Relaxed point defects in Cu2In2SiS6 (Cc)

Each is one defect in a periodic cell, named by the atoms that it adds and removes. Nearby atoms may have rearranged, and its site needn't be the most stable one. Unless it was free, the lattice is the bulk crystal's, which may come from another functional.

One interstitial Si atom (Cu12In12S36Si7, charge +3, atomic moments summing to 0.7 μB), loosely relaxed in r2SCAN:
67
Lattice="-5.9594 10.2173 0.0011 -5.9594 -10.2173 0.0011 -4.1722 0 11.2621" pbc="T T T"
Cu -6.017 -9.303 0.001
In -7.936 -6.263 0.006
S -5.689 1.859 0
S -5.8 8.791 0.016
S -5.794 -4.958 0.084
Cu -5.932 -2.663 0.084
S -9.879 1.811 0.608
S -3.921 -1.678 0.667
S -3.984 5.311 0.661
S -7.824 5.031 1.034
Cu -4.095 -5.979 1.22
S -7.785 -1.65 1.192
S -1.86 1.764 1.242
Cu -10.059 -1.519 1.515
Cu -4.166 1.52 1.72
Si -9.73 -5.204 2.728
Si -9.712 1.638 2.728
Si -3.655 -1.724 2.754
In -7.635 6.146 3.23
S -10.71 -0.131 3.294
S -4.759 3.257 3.264
In -7.023 -7.491 3.41
S -7.736 -5.025 3.352
In -7.011 -0.752 3.385
S -7.721 1.706 3.419
S -10.593 3.414 3.418
S -7.645 8.683 3.442
S -4.345 -3.608 3.461
S -10.831 -3.483 3.507
S -4.63 -0.009 3.499
Cu -2.888 -0.354 5.219
Cu -7.828 -4.205 5.523
S -7.65 -1.887 5.536
S -7.782 -8.581 5.565
Si -11.282 -3.99 5.583
In -9.718 -0.511 5.576
Cu -8.14 1.918 5.634
In -3.979 2.896 5.608
S -7.158 5.108 5.565
In -9.853 6.447 5.971
S -5.893 -5.245 6.193
S -11.752 -1.959 6.236
S -5.986 1.647 6.292
S -9.719 -4.98 6.658
S -4.018 -1.475 6.917
S -9.944 1.573 6.932
Cu -6.295 -1.585 7.415
Cu -12.299 1.757 7.364
Cu -8.02 5.164 7.665
Si -11.783 5.103 8.288
Si -11.738 -1.822 8.441
Si -5.865 1.757 8.394
S -6.992 -3.425 8.838
S -12.905 -0.077 8.812
S -7.155 3.326 9.027
S -9.855 -8.386 9.081
S -12.813 -3.481 9.119
S -6.704 -0.059 9.096
S -12.581 3.309 9.053
S -9.827 5.384 9.081
In -8.986 8.095 9.127
In -8.992 -5.898 9.218
S -9.819 -1.701 9.185
In -9.016 0.816 9.16
In -6.09 -2.927 11.123
In -11.997 0.539 11.177
Cu -10.07 4.192 11.254

One interstitial In atom (Cu12In13S36Si6, charge +3), relaxed in r2SCAN:
67
Lattice="-5.9594 10.2173 0.0011 -5.9594 -10.2173 0.0011 -4.1722 0 11.2621" pbc="T T T"
In -7.777 -6.303 0.054
S -3.894 -1.641 0.516
S -9.878 1.758 0.51
S -3.896 5.16 0.54
S -7.789 -1.748 1.143
S -1.793 1.697 1.206
S -7.777 5.103 1.155
Cu -4.141 -5.248 1.735
Cu -10.137 -1.853 1.678
Cu -4.144 1.586 1.754
Si -9.684 -5.182 2.644
Si -3.72 -1.728 2.613
Si -9.712 1.6 2.585
S -4.838 -3.441 3.2
S -10.794 -0.077 3.234
S -7.692 1.539 3.229
S -4.83 3.34 3.244
In -6.923 6.129 3.245
In -6.947 -7.639 3.425
S -7.708 -5.191 3.369
S -10.519 -3.391 3.402
In -6.875 -1.062 3.355
S -4.627 -0.002 3.401
S -7.726 8.515 3.37
S -10.475 3.379 3.458
In -8.181 2.758 5.384
S -7.777 -8.681 5.548
Cu -7.978 -4.231 5.55
In -9.883 -0.656 5.52
In -3.886 2.965 5.542
S -7.702 5.231 5.544
S -7.712 -1.902 5.562
In -10.004 6.471 5.552
Cu -8.034 9.423 5.554
S -5.937 -5.224 6.152
S -11.973 -1.76 6.186
S -5.96 1.616 6.154
S -9.827 -5.103 6.812
S -3.903 -1.633 6.827
S -9.985 1.702 6.961
Cu -6.238 -1.574 7.319
Cu -6.157 5.328 7.314
Cu -12.378 1.829 7.384
Si -11.792 -1.669 8.288
Si -5.812 1.726 8.279
Cu -8.944 3.277 8.275
Si -11.836 5.148 8.252
S -6.895 -3.329 8.823
S -6.792 3.517 8.844
S -12.852 0.048 8.887
S -9.814 -8.486 8.984
In -9.094 -6.01 9.042
S -12.688 -3.427 9.03
S -9.811 -1.781 8.978
S -6.667 -0.038 9.026
S -9.874 5.176 9.042
In -9.028 7.721 9.033
S -12.697 3.406 9.051
In -9.045 0.577 9.217
Cu -10.119 -9.465 11.176
S -9.817 -4.981 11.213
In -6.035 -2.931 11.159
Cu -10.091 -2.666 11.186
In -11.994 0.462 11.226
S -9.841 1.803 11.24
Cu -10.072 4.121 11.191
S -9.859 8.654 11.189

One interstitial In atom (Cu12In13S36Si6, charge +1), relaxed in r2SCAN:
67
Lattice="-5.9594 10.2173 0.0011 -5.9594 -10.2173 0.0011 -4.1722 0 11.2621" pbc="T T T"
In -7.833 -6.35 0.04
S -5.713 -4.991 0.043
Cu -6.04 -2.693 0.029
Cu -5.978 4.124 0.02
In -7.916 0.513 0.06
S -3.996 -1.625 0.537
S -9.967 1.807 0.601
S -3.942 5.113 0.623
S -7.848 -1.714 1.21
S -7.821 5.194 1.178
S -1.9 1.691 1.277
Cu -10.181 -1.819 1.657
Cu -4.165 -5.239 1.805
Cu -4.264 1.599 1.795
Si -3.798 -1.682 2.633
Si -9.713 -5.164 2.72
Si -9.745 1.67 2.699
S -4.822 -3.435 3.235
S -7.717 1.606 3.215
In -6.912 6.383 3.156
S -10.813 -0.05 3.286
S -7.786 8.718 3.325
S -10.482 -3.312 3.401
In -7.04 -0.884 3.424
S -4.721 0.02 3.445
S -4.871 3.372 3.372
In -6.981 -7.669 3.473
S -7.753 -5.209 3.463
S -10.584 3.417 3.515
Cu -7.086 3.17 4.764
S -7.523 5.325 5.3
In -9.867 6.411 5.537
S -7.802 -8.703 5.613
Cu -8.016 -4.279 5.625
S -7.801 -1.922 5.568
In -9.995 -0.718 5.578
Cu -8.111 9.415 5.578
In -3.889 2.917 5.683
S -5.924 -5.178 6.222
S -12.092 -1.853 6.239
S -5.991 1.663 6.18
S -3.991 -1.67 6.828
S -9.871 -5.11 6.886
In -9.105 3.553 6.947
S -10.278 1.21 7.133
Cu -6.324 -1.569 7.321
Cu -6.248 5.327 7.28
Cu -12.495 1.662 7.546
Si -11.919 -1.729 8.347
Si -5.911 1.786 8.293
Si -11.883 5.194 8.332
S -7.078 -3.337 8.825
S -6.949 3.503 8.923
S -12.82 -3.499 9.047
S -13.093 -0.092 9.026
S -6.753 -0.024 9.003
S -9.923 -8.435 9.075
In -9.136 -5.977 9.129
S -9.968 -1.865 9.107
S -12.744 3.399 9.056
In -9.101 7.806 9.078
S -9.988 5.31 9.237
In -9.154 0.497 9.251
In -6.125 -2.888 11.109
S -9.913 1.81 11.243
S -9.962 8.716 11.24
Cu -10.205 -9.401 11.26

One interstitial In atom (Cu12In13S36Si6, charge +2, atomic moments summing to 0.7 μB), loosely relaxed in r2SCAN:
67
Lattice="-5.9594 10.2173 0.0011 -5.9594 -10.2173 0.0011 -4.1722 0 11.2621" pbc="T T T"
In -7.83 0.471 0.049
S -3.903 -1.661 0.511
S -9.927 1.74 0.504
S -3.885 5.147 0.532
S -7.787 -1.779 1.158
S -1.818 1.686 1.212
S -7.757 5.127 1.16
Cu -4.127 -5.244 1.722
Cu -10.129 -1.849 1.686
Cu -4.156 1.581 1.754
Si -9.669 -5.182 2.64
Si -3.711 -1.725 2.609
Si -9.694 1.611 2.576
S -7.645 1.547 3.082
S -4.8 -3.446 3.205
S -4.822 3.349 3.244
In -6.912 6.199 3.24
S -10.755 -0.065 3.268
S -7.706 8.593 3.33
In -6.921 -7.642 3.42
S -7.699 -5.191 3.378
S -10.493 -3.385 3.392
In -6.925 -0.994 3.359
S -4.633 -0.009 3.391
S -10.471 3.389 3.429
In -8.111 2.777 5.407
In -3.862 2.968 5.536
S -7.646 5.332 5.488
Cu -8.017 9.436 5.545
S -7.754 -8.671 5.559
Cu -7.964 -4.208 5.55
S -7.736 -1.869 5.557
In -9.872 -0.522 5.601
In -9.939 6.452 5.553
S -5.92 -5.211 6.147
S -5.821 1.521 6.13
S -11.941 -1.723 6.197
S -9.813 -5.098 6.806
S -3.896 -1.637 6.818
S -10.183 1.59 7.181
Cu -6.244 -1.569 7.295
Cu -6.142 5.359 7.258
Cu -12.472 1.745 7.517
Cu -8.952 3.29 8.087
Si -5.798 1.707 8.235
Si -11.821 5.136 8.25
Si -11.806 -1.695 8.302
S -6.882 -3.33 8.802
S -6.809 3.498 8.757
S -9.838 -8.465 9.046
In -9.103 -5.995 9.043
S -12.695 -3.47 9.009
S -9.839 -1.817 9.023
S -12.952 -0.052 8.982
S -6.703 -0.03 8.999
S -9.851 5.152 9.013
In -8.999 7.77 9.032
S -12.713 3.419 9.083
In -9.089 0.545 9.247
In -6.043 -2.936 11.133
Cu -10.168 -9.493 11.202
S -9.842 -4.996 11.219
Cu -10.116 -2.69 11.216
S -9.847 1.807 11.247
Cu -10.064 4.133 11.18
S -9.869 8.635 11.203
In -11.969 -6.348 11.253

S in place of one Cu atom (Cu11In12S37Si6, charge +1), loosely relaxed in r2SCAN:
66
Lattice="-5.9594 10.2173 0.0011 -5.9594 -10.2173 0.0011 -4.1722 0 11.2621" pbc="T T T"
In -1.931 -3.026 0.007
Cu -5.867 -2.583 0.009
Cu -5.967 4.178 0.006
S -5.389 8.295 0.121
S -11.871 0.154 0.243
S -10.196 1.377 0.519
S -3.833 -1.579 0.605
S -4.007 5.247 0.651
S -7.722 -1.722 1.289
S -2.122 1.932 1.276
S -7.827 5.059 1.262
Cu -4.207 -5.241 1.717
Cu -4.345 1.707 1.841
Cu -9.912 -1.915 2.038
Si -3.75 -1.746 2.714
Si -9.863 1.536 2.714
Si -9.772 -5.168 2.764
S -4.856 -3.467 3.239
S -7.842 1.693 3.225
S -10.689 3.367 3.306
In -7.143 -7.515 3.43
S -7.778 -5.067 3.413
S -10.818 -0.171 3.398
S -4.91 3.384 3.415
In -6.993 -0.727 3.493
S -4.634 0.026 3.457
In -7.019 5.976 3.474
S -7.76 8.447 3.474
S -10.626 -3.439 3.602
Cu -8.143 2.638 5.498
S -7.758 -8.649 5.559
Cu -8.033 -4.138 5.584
S -7.742 -1.805 5.631
S -7.849 4.958 5.598
In -9.958 6.339 5.574
Cu -8.007 9.452 5.627
In -9.87 -0.473 5.731
In -3.962 2.862 5.823
S -6.159 1.66 6.141
S -6.019 -5.165 6.222
S -11.93 -1.753 6.256
S -9.898 -5.003 6.796
S -3.903 -1.704 6.856
S -9.919 1.743 6.883
Cu -6.286 5.258 7.321
Cu -6.238 -1.496 7.403
Cu -12.28 1.853 7.391
Si -5.863 1.809 8.227
Si -11.793 -1.621 8.344
Si -11.813 5.155 8.323
S -9.758 -8.273 8.542
S -6.88 -3.299 8.904
S -12.961 0.049 8.913
S -6.951 3.498 8.889
In -9.12 -5.843 9.007
In -9.009 7.5 8.953
S -12.608 -3.438 9.068
S -9.85 -1.527 9.139
S -6.654 0.055 9.104
In -9.001 0.942 9.09
S -12.747 3.425 9.089
S -9.856 5.104 9.081
In -12.073 -6.194 11.233
S -9.879 -4.923 11.205
In -11.916 0.348 11.167
S -9.937 1.882 11.245

S in place of one Si atom (Cu12In12S37Si5, charge +2), relaxed in r2SCAN:
66
Lattice="-5.9594 10.2173 0.0011 -5.9594 -10.2173 0.0011 -4.1722 0 11.2621" pbc="T T T"
S -3.915 -1.633 0.598
S -9.954 1.668 0.63
S -3.923 5.202 0.606
S -7.835 -1.709 1.227
S -1.882 1.711 1.189
S -7.8 5.123 1.239
Cu -4.244 1.565 1.748
Cu -4.19 -5.213 1.773
Cu -10.192 -1.885 1.768
Si -9.729 -5.159 2.7
Si -3.756 -1.756 2.691
S -9.724 1.59 2.704
S -10.751 -0.096 3.231
S -4.832 -3.488 3.296
S -4.849 3.343 3.295
S -10.605 3.366 3.309
In -7.14 -7.624 3.411
S -7.754 -5.159 3.441
In -6.973 -0.965 3.447
S -4.688 0.002 3.433
In -7.022 6.04 3.443
S -10.607 -3.393 3.482
S -7.76 8.499 3.451
S -7.877 1.66 3.605
S -7.786 -8.657 5.589
Cu -8.023 -4.224 5.627
S -7.766 -1.895 5.62
In -3.951 2.95 5.629
S -7.775 4.986 5.596
Cu -8.052 9.45 5.63
In -9.861 -0.52 5.735
Cu -7.975 2.636 5.687
In -9.91 6.335 5.66
S -5.978 -5.207 6.22
S -11.956 -1.739 6.216
S -5.968 1.615 6.232
S -9.895 -5.094 6.86
S -3.927 -1.696 6.869
S -9.9 1.708 6.869
Cu -6.275 -1.577 7.395
Cu -12.263 1.844 7.387
Cu -6.281 5.25 7.381
Si -11.826 -1.63 8.326
Si -5.867 1.763 8.35
Si -11.812 5.15 8.33
S -6.957 -3.354 8.887
S -12.939 0.076 8.902
S -6.959 3.474 8.9
S -9.845 -8.439 9.068
In -9.085 -5.942 9.069
S -12.694 -3.404 9.059
S -9.87 -1.608 9.09
S -6.744 -0.008 9.078
In -9.088 0.849 9.094
S -12.712 3.391 9.085
S -9.855 5.159 9.077
In -9.097 7.61 9.071
Cu -10.146 -9.423 11.172
In -12.029 -6.297 11.226
S -9.89 -4.951 11.231
In -6.069 -2.933 11.216
In -11.953 0.424 11.181
S -9.906 1.881 11.245
S -9.895 8.646 11.222
Cu -10.121 -2.617 11.252
Cu -10.124 4.216 11.25

S in place of one Si atom (Cu12In12S37Si5, charge +1, atomic moments summing to 0.7 μB), loosely relaxed in r2SCAN:
66
Lattice="-5.9594 10.2173 0.0011 -5.9594 -10.2173 0.0011 -4.1722 0 11.2621" pbc="T T T"
Cu -5.969 -2.595 0.001
S -3.915 -1.636 0.602
S -9.964 1.722 0.591
S -3.915 5.186 0.609
S -7.829 -1.682 1.238
S -1.871 1.709 1.21
S -7.801 5.121 1.233
Cu -4.232 1.567 1.741
Cu -4.209 -5.189 1.753
Cu -10.202 -1.901 1.76
Si -9.725 -5.186 2.705
Si -3.767 -1.76 2.699
S -9.708 1.604 2.728
S -4.85 -3.477 3.298
S -10.836 -0.196 3.251
S -4.86 3.328 3.291
S -10.596 3.471 3.348
In -7.033 -7.635 3.42
S -7.759 -5.179 3.448
S -4.675 0.004 3.43
In -7.021 6.024 3.444
S -10.606 -3.423 3.476
In -7.01 -0.851 3.455
S -7.771 8.477 3.457
S -7.75 1.692 3.6
S -7.774 -8.666 5.583
Cu -8.022 -4.21 5.62
S -7.782 -1.876 5.603
In -9.905 -0.513 5.647
In -3.936 2.933 5.613
S -7.776 4.98 5.603
In -9.912 6.332 5.638
Cu -8.043 9.441 5.629
Cu -7.979 2.638 5.69
S -5.981 -5.198 6.224
S -11.96 -1.76 6.237
S -5.958 1.621 6.248
S -9.889 -5.106 6.853
S -3.935 -1.7 6.861
S -9.895 1.691 6.857
Cu -6.291 -1.571 7.383
Cu -12.252 1.838 7.381
Cu -6.276 5.252 7.381
Si -11.82 -1.638 8.338
Si -11.813 5.154 8.33
Si -5.863 1.765 8.355
S -6.955 -3.351 8.892
S -12.926 0.071 8.907
S -6.95 3.478 8.911
S -9.848 -8.446 9.077
In -9.096 -5.96 9.068
S -12.699 -3.411 9.069
S -9.864 -1.634 9.093
S -6.749 -0.006 9.075
In -9.109 0.816 9.081
S -12.713 3.392 9.074
S -9.857 5.159 9.081
In -9.097 7.61 9.061
Cu -10.149 -9.434 11.191
In -12.014 -6.311 11.24
S -9.891 -4.932 11.22
In -6.068 -2.931 11.223
In -12.012 0.47 11.213
S -9.905 1.865 11.236
S -9.892 8.641 11.215
Cu -10.122 4.204 11.253

S in place of one In atom (Cu12In11S37Si6, charge +1), loosely relaxed in r2SCAN:
66
Lattice="-5.9594 10.2173 0.0011 -5.9594 -10.2173 0.0011 -4.1722 0 11.2621" pbc="T T T"
S -5.542 2.083 0.028
S -7.99 0.117 0.184
S -3.934 -1.613 0.615
S -9.656 1.314 0.557
S -3.822 5.267 0.622
S -1.788 1.727 1.214
S -7.795 5.153 1.213
S -7.967 -1.678 1.288
Cu -4.172 -5.171 1.644
Cu -4.207 1.553 1.713
Cu -10.326 -1.917 1.813
Si -9.698 -5.18 2.714
Si -3.742 -1.772 2.708
Si -9.645 1.541 2.725
S -10.569 3.374 3.159
S -4.88 -3.463 3.262
S -10.809 -0.087 3.345
S -4.826 3.326 3.276
In -6.977 -7.594 3.41
S -4.585 0.024 3.446
In -7.024 5.991 3.443
S -7.737 -5.15 3.458
S -10.615 -3.449 3.5
In -6.939 -0.777 3.516
S -7.73 1.642 3.514
S -7.768 8.444 3.522
S -7.777 -8.637 5.524
Cu -8.026 -4.201 5.62
S -7.764 -1.875 5.606
In -3.945 2.932 5.607
S -7.809 4.938 5.583
In -9.94 6.291 5.601
In -9.87 -0.483 5.683
Cu -8.053 2.602 5.674
Cu -7.948 9.417 5.782
S -5.994 -5.231 6.226
S -11.865 -1.868 6.195
S -5.962 1.646 6.259
S -9.892 -5.102 6.841
S -4.001 -1.731 6.803
S -9.912 1.691 6.899
Cu -6.34 -1.572 7.437
Cu -12.318 1.796 7.38
Cu -6.309 5.258 7.382
Si -11.895 -1.597 8.296
Si -11.825 5.148 8.331
Si -5.86 1.782 8.361
S -13.242 -0.014 8.567
S -7.034 -3.376 8.882
S -6.972 3.496 8.9
In -9.07 7.737 9.019
In -9.064 -5.914 9.063
S -12.708 -3.394 9.066
S -6.772 0.019 9.078
S -12.694 3.377 9.096
S -9.868 5.254 9.069
S -9.88 -8.375 9.179
S -9.978 -1.498 9.162
In -9.137 0.939 9.196
In -11.992 -6.322 11.211
S -9.907 -4.876 11.198
In -6.107 -2.915 11.19
Cu -10.011 4.302 11.225
S -9.921 8.639 11.223
Cu -10.136 -9.491 11.258
Cu -10.246 -2.533 11.258

Cu in place of one S atom (Cu13In12S35Si6, charge +1), loosely relaxed in r2SCAN:
66
Lattice="-5.9594 10.2173 0.0011 -5.9594 -10.2173 0.0011 -4.1722 0 11.2621" pbc="T T T"
In -7.855 -6.322 0.004
Cu -5.897 4.097 0.001
In -7.959 0.601 0.083
Cu -8.735 3.052 0.443
S -3.919 -1.661 0.628
S -3.906 5.206 0.615
S -7.831 -1.633 1.218
S -1.982 1.709 1.235
S -7.786 5.057 1.249
Cu -4.249 -5.231 1.609
Cu -10.175 -1.797 1.73
Cu -4.229 1.597 1.834
Si -9.441 1.755 2.438
Si -9.702 -5.168 2.715
Si -3.74 -1.781 2.73
S -10.772 0.11 2.957
S -10.53 3.418 3.222
S -4.882 -3.477 3.282
S -4.943 3.4 3.299
In -6.883 -7.779 3.401
S -10.571 -3.366 3.425
S -7.758 -5.28 3.493
In -6.945 -0.883 3.453
S -4.615 -0.007 3.472
In -6.94 5.953 3.538
S -7.735 8.408 3.456
S -7.77 1.549 3.716
In -9.89 -0.329 5.406
S -7.752 -8.677 5.603
Cu -8.008 -4.187 5.627
S -7.819 -1.859 5.591
In -3.902 2.938 5.561
S -7.815 4.943 5.648
In -9.99 6.251 5.617
Cu -8.04 9.426 5.627
Cu -7.979 2.647 5.798
S -11.898 -1.639 6.2
S -6.044 -5.294 6.309
S -5.888 1.631 6.307
S -9.909 -5.104 6.835
S -3.955 -1.759 6.826
S -9.9 1.72 6.904
Cu -6.295 -1.569 7.351
Cu -6.28 5.25 7.383
Cu -12.251 1.771 7.471
Si -11.809 -1.573 8.314
Si -5.792 1.806 8.397
Si -11.835 5.141 8.412
S -6.968 -3.348 8.906
S -6.945 3.488 8.928
S -12.705 -3.366 9
S -12.947 0.095 8.977
In -9.122 7.579 9.033
In -9.212 -5.935 9.059
S -9.86 -1.644 9.086
S -6.686 0 9.102
In -9.104 0.78 9.09
S -9.872 5.114 9.117
S -9.87 -8.394 9.323
S -12.797 3.406 9.267
Cu -5.132 0.326 10.933
S -9.951 -4.862 11.199
In -6.096 -2.97 11.235
S -9.934 8.597 11.195
Cu -10.196 -2.508 11.257
S -9.849 1.8 11.259

Cu in place of one S atom (Cu13In12S35Si6, charge -1), loosely relaxed in r2SCAN:
66
Lattice="-5.9594 10.2173 0.0011 -5.9594 -10.2173 0.0011 -4.1722 0 11.2621" pbc="T T T"
Cu -5.942 -2.582 0.004
In -7.75 0.478 0.031
S -5.668 1.834 0.174
Cu -5.866 4.095 0.242
S -9.882 1.745 0.496
S -3.837 -1.716 0.621
S -3.79 5.188 0.696
S -7.823 -1.725 1.261
S -1.842 1.702 1.255
S -7.811 5.113 1.251
Cu -4.191 -5.207 1.733
Cu -10.167 -1.76 1.817
Cu -4.133 1.505 1.85
Si -9.736 1.627 2.575
Si -3.721 -1.844 2.722
Si -9.61 -5.205 2.79
S -7.71 1.636 3.182
S -4.873 -3.511 3.34
S -10.861 -0.001 3.257
S -10.576 3.41 3.343
S -4.856 3.357 3.303
In -6.911 5.952 3.424
In -6.93 -7.711 3.48
S -10.505 -3.398 3.503
In -7.004 -0.835 3.453
S -4.612 -0.076 3.468
S -7.744 8.367 3.546
S -7.752 -5.259 3.742
Cu -9.006 -3.638 5.342
Cu -8.027 2.492 5.343
S -7.708 4.831 5.521
S -7.872 -8.761 5.6
S -7.861 -1.714 5.6
In -3.965 2.918 5.614
In -9.809 6.249 5.604
In -9.693 0.293 5.666
Cu -7.979 9.307 5.701
S -11.7 -1.397 6.222
S -6.005 1.625 6.19
S -11.36 4.443 6.404
S -9.978 -5.116 6.856
S -3.933 -1.8 6.852
Cu -10.122 2.569 6.87
Cu -6.295 5.171 7.344
Cu -6.329 -1.559 7.374
Cu -12.922 1.773 7.637
Si -11.734 -1.574 8.301
Si -5.947 1.736 8.303
Si -11.692 5.064 8.41
S -6.951 -3.43 8.722
S -12.655 -3.402 8.892
In -9.351 1.254 8.946
S -6.995 3.49 8.896
S -13.065 -0.07 9.045
S -6.915 0.033 8.998
S -9.941 -8.39 9.075
In -9.11 -5.899 9.073
In -8.985 7.761 9.112
S -9.881 -1.464 9.224
S -12.749 3.406 9.207
S -9.89 5.302 9.445
In -6.013 -3.002 11.097
Cu -10.148 -9.448 11.235
In -11.976 -6.374 11.207
S -9.898 -4.915 11.236
S -9.9 8.679 11.261

Cu in place of one S atom (Cu13In12S35Si6, charge -3), relaxed in r2SCAN:
66
Lattice="-5.9594 10.2173 0.0011 -5.9594 -10.2173 0.0011 -4.1722 0 11.2621" pbc="T T T"
In -7.905 -6.392 0.016
Cu -5.927 -2.733 0.08
S -5.737 1.923 0.131
Cu -5.99 4.2 0.065
S -9.844 1.579 0.492
S -3.927 5.228 0.554
S -3.891 -1.641 0.717
S -7.905 5.11 1.212
S -7.799 -1.797 1.283
S -1.882 1.712 1.316
Cu -4.263 -5.318 1.681
Cu -10.139 -1.862 1.725
Cu -4.233 1.58 1.842
Si -9.777 1.571 2.588
Si -9.798 -5.132 2.666
Si -3.709 -1.791 2.818
S -7.753 1.641 3.227
S -5.086 3.49 3.227
S -7.81 -5.092 3.346
S -4.827 -3.513 3.324
S -10.652 -0.203 3.285
S -10.719 3.329 3.282
S -10.685 -3.392 3.411
In -6.975 -0.816 3.426
S -4.599 -0.001 3.512
In -6.971 5.718 3.465
S -7.735 8.259 3.615
In -7.254 -7.606 3.716
Cu -12.524 -0.499 4.871
In -3.738 2.725 5.408
S -7.656 -1.948 5.529
Cu -8.163 2.362 5.473
Cu -8.098 -4.278 5.553
S -7.936 4.766 5.598
In -9.413 -0.067 5.709
In -9.956 6.325 5.685
S -12.546 1.495 5.877
S -6.008 1.718 6.147
S -6.03 -5.25 6.298
S -11.274 -1.829 6.3
Cu -10.46 2.072 6.527
S -9.951 -5.176 6.772
S -4.134 -1.766 6.949
Cu -6.314 5.154 7.244
Cu -6.379 -1.584 7.466
Cu -12.356 1.77 8.094
Si -6.018 1.715 8.241
Si -11.761 -1.627 8.318
Si -11.941 5.219 8.395
In -9.425 1.666 8.834
S -12.721 -3.449 8.869
S -7.11 -3.302 8.948
S -13.191 -0.158 8.94
S -7.138 0.1 8.915
S -6.995 3.498 8.902
In -9.291 -6.047 8.984
S -10.037 -8.503 9.091
In -9.069 7.718 9.071
S -9.989 5.239 9.173
S -12.856 3.547 9.327
S -10.086 -1.262 9.51
In -11.841 0.304 11.129
S -9.954 -5.009 11.195
In -6.084 -2.932 11.24
Cu -10.202 -9.44 11.26
S -9.927 8.648 11.252

Cu in place of one S atom (Cu13In12S35Si6, charge -2, atomic moments summing to 0.7 μB), relaxed in r2SCAN:
66
Lattice="-5.9594 10.2173 0.0011 -5.9594 -10.2173 0.0011 -4.1722 0 11.2621" pbc="T T T"
Cu -6.005 -9.414 0.044
In -7.885 -6.363 0.042
S -5.74 1.939 0.031
Cu -5.994 4.217 0.018
Cu -5.927 -2.68 0.111
S -9.818 1.608 0.523
S -3.932 5.239 0.541
S -3.879 -1.626 0.702
S -7.906 5.095 1.196
S -7.802 -1.773 1.286
S -1.882 1.731 1.344
Cu -4.269 -5.282 1.687
Cu -10.161 -1.863 1.696
Cu -4.249 1.589 1.758
Si -9.817 -5.12 2.65
Si -9.791 1.588 2.617
Si -3.732 -1.786 2.803
S -5.089 3.474 3.194
S -7.834 -5.048 3.346
S -4.874 -3.493 3.312
S -10.656 -0.21 3.289
S -7.789 1.641 3.334
S -10.731 3.355 3.283
S -10.721 -3.392 3.395
In -6.966 -0.821 3.438
S -4.606 0.025 3.471
In -6.985 5.673 3.459
S -7.778 8.208 3.627
In -7.275 -7.542 3.724
Cu -12.571 -0.583 4.859
In -3.764 2.759 5.394
Cu -8.132 2.37 5.538
Cu -8.102 -4.255 5.564
S -7.658 -1.933 5.558
S -7.93 4.778 5.63
In -9.489 -0.147 5.688
In -9.956 6.339 5.661
S -12.451 1.435 5.791
S -5.987 1.687 6.185
S -6.034 -5.247 6.274
S -11.313 -1.881 6.302
Cu -10.46 2.01 6.632
S -9.955 -5.174 6.778
S -4.116 -1.765 6.944
Cu -6.319 5.162 7.288
Cu -6.355 -1.597 7.478
Cu -12.717 1.786 7.925
Si -11.769 -1.632 8.324
Si -5.935 1.725 8.28
Si -11.923 5.208 8.37
In -9.209 1.513 8.819
S -12.7 -3.448 8.922
S -6.974 3.475 8.93
In -9.258 -5.984 9
S -7.102 -3.327 8.951
S -13.206 -0.17 8.951
S -6.998 0.072 8.991
S -9.968 -8.458 9.128
S -9.967 5.225 9.131
In -9.064 7.702 9.069
S -12.83 3.513 9.288
S -10.071 -1.232 9.48
In -11.857 0.313 11.123
S -9.947 -4.965 11.199
In -6.078 -2.937 11.246
S -9.931 8.658 11.235

Cu in place of one Si atom (Cu13In12S36Si5, charge -3), loosely relaxed in r2SCAN:
66
Lattice="-5.9594 10.2173 0.0011 -5.9594 -10.2173 0.0011 -4.1722 0 11.2621" pbc="T T T"
In -7.784 -6.328 0.048
In -1.852 -2.955 0.019
Cu -6.014 -2.58 0.063
In -7.999 0.719 0.313
S -10.117 2 0.334
S -3.886 -1.69 0.632
S -3.849 5.214 0.611
S -7.767 5.038 1.168
Cu -4.078 -6.067 1.327
S -7.826 -1.632 1.283
S -1.854 1.74 1.273
Cu -4.173 1.655 1.72
Cu -10.225 -1.68 1.771
Cu -9.43 1.714 2.396
Si -9.736 -5.156 2.725
Si -3.817 -1.738 2.743
S -11.091 0.06 3.169
S -5.211 -3.205 3.347
S -5.04 3.43 3.271
S -10.64 -3.355 3.377
S -4.564 0.117 3.388
In -6.961 5.815 3.425
In -6.502 -7.938 3.469
S -10.447 3.677 3.528
S -7.855 -5.359 3.566
In -6.874 -0.975 3.568
S -7.872 8.245 3.564
S -7.923 1.268 3.89
In -9.809 -0.172 5.294
In -10.024 6.163 5.422
In -3.873 2.934 5.498
S -7.764 -8.7 5.613
Cu -8.078 -4.186 5.639
S -7.781 4.968 5.641
S -7.888 -1.909 5.688
Cu -8.01 2.718 5.712
Cu -8 9.41 5.673
S -11.829 -1.595 6.247
S -5.945 1.694 6.218
S -6.073 -5.207 6.27
S -3.961 -1.81 6.78
S -9.914 -5.15 6.868
S -9.933 1.768 6.97
Cu -6.286 -1.566 7.352
Cu -6.257 5.261 7.379
Cu -12.283 1.805 7.473
Si -11.788 -1.572 8.338
Si -5.865 1.785 8.297
Si -11.817 5.19 8.345
S -6.909 -3.309 8.946
S -9.868 -8.508 9
S -12.709 -3.369 9.006
S -6.785 0.027 9.019
S -6.898 3.502 8.955
In -9.111 7.631 8.999
In -9.124 -6.073 9.071
S -9.851 -1.695 9.143
S -12.85 0.085 9.065
In -9.194 0.748 9.109
S -12.697 3.44 9.103
S -9.842 5.163 9.061
Cu -10.239 -9.457 11.212
S -9.856 -4.943 11.202
Cu -10.063 4.23 11.238
S -9.89 8.673 11.17
S -9.885 1.881 11.252
